Relaxed structures: Pnma LaLuO3(100) on P42/mnm SnO2(100)

1 cell of LaLuO3(100) on 3 of SnO2(100), with [001] along [01-1]; the film is strained by +0.3% and −5.0% in the plane and +1.9% along its normal. The learned potential PET-MAD placed the film on the substrate, for up to three pairs of terminations. DFT then relaxed up to 6 Å on each side of the interface, with the rest of the substrate held and the rest of the film rigid, and the same atoms of each slab alone.

The strained slab of Pnma LaLuO3(100) alone (14 La, 14 Lu and 42 O atoms), relaxed in r2SCAN+rVV10:
70
Lattice="3.2048 4.7519 0 -6.4097 4.7519 0 0 0 33.6" pbc="T T F"
O 2.602 4.287 6.839
O -0.378 6.514 6.827
O -0.434 3.2 7.266
La -4.86 3.651 7.443
Lu -1.49 4.964 7.747
Lu 1.544 2.713 7.765
O -2.987 6.476 7.821
La -1.6 1.356 7.911
O -2.966 3.81 8.935
O -5.418 5.614 8.903
O 1.777 3.688 9.575
O -0.702 5.554 9.578
O -1.241 1.918 10.397
La -3.311 5.985 10.36
Lu -0.053 0.177 10.71
Lu -3.245 2.538 10.712
O -2.062 7.914 10.956
La -0.039 3.79 11.098
O -2.664 4.249 11.931
O -5.096 6.063 11.956
O -0.284 6.077 12.549
O 2.141 4.279 12.576
O -0.464 3.149 13.447
La -4.831 3.79 13.429
Lu 1.552 2.53 13.761
Lu -1.654 4.907 13.762
La -1.682 1.271 14.091
O -2.844 6.664 14.074
O -5.446 5.534 14.944
O -3.023 3.738 14.97
O 1.782 3.739 15.587
O -0.642 5.536 15.614
O -1.241 1.91 16.483
La -3.284 6.023 16.468
Lu -0.05 0.153 16.796
Lu -3.255 2.532 16.796
La -0.023 3.792 17.128
O -2.065 7.9 17.111
O -2.667 4.279 17.983
O -5.09 6.075 18.009
O 2.141 4.279 18.648
O -0.284 6.077 18.621
O -0.464 3.149 19.519
La -4.831 3.79 19.5
Lu 1.552 2.53 19.833
Lu -1.654 4.907 19.834
O -2.844 6.664 20.146
La -1.682 1.271 20.163
O -3.023 3.738 21.042
O -5.446 5.534 21.016
O 1.782 3.739 21.659
O -0.642 5.536 21.686
La -3.271 6.015 22.494
O -1.238 1.903 22.597
Lu -0.052 0.131 22.896
Lu -3.264 2.515 22.894
O -2.069 7.884 23.217
La 0.009 3.818 23.256
O -2.605 4.277 24.019
O -5.067 6.14 24.017
O 2.109 4.22 24.718
O -0.306 5.994 24.677
O -0.348 3.285 25.724
La -4.908 3.715 25.702
Lu 1.567 2.348 25.855
Lu -1.811 4.849 25.873
La -1.651 1.413 26.193
O -2.85 6.63 26.345
O 0.505 0.764 26.791
O -2.933 3.293 26.802
